Relaxed crystal structures

Ta3SeI7 (P63mc), relaxed in r2SCAN+rVV10:
{"group": "P6_3mc", "cell": {"a": 7.578, "c": 13.689}, "sites": [["Ta", "6c", 0.1292, 0.8708, 0], ["Se", "2a", 0, 0, 0.1374], ["I", "2b", "1/3", "2/3", 0.8946], ["I", "6c", 0.169, 0.831, 0.3646], ["I", "6c", 0.4975, 0.5025, 0.613]]}

AlTaCl8 (Cmcm), relaxed in r2SCAN+rVV10:
{"group": "Cmcm", "cell": {"a": 7.699, "b": 17.07, "c": 8.136}, "sites": [["Al", "4c", 0, 0.1847, 0.25], ["Ta", "4c", 0, 0.3905, 0.25], ["Cl", "8f", 0, 0.1194, 0.0323], ["Cl", "8f", 0, 0.3699, 0.5303], ["Cl", "8g", 0.2145, 0.2712, 0.25], ["Cl", "8g", 0.2244, 0.4739, 0.25]]}

Rb2CuTaSe4 (Fddd), relaxed in r2SCAN+rVV10:
{"group": "Fddd", "origin": 2, "cell": {"a": 5.737, "b": 13.816, "c": 24.436}, "sites": [["Rb", "16g", 0.125, 0.125, 0.4457], ["Cu", "8a", 0.125, 0.125, 0.125], ["Ta", "8b", 0.125, 0.125, 0.625], ["Se", "32h", 0.1198, 0.2747, 0.9314]]}
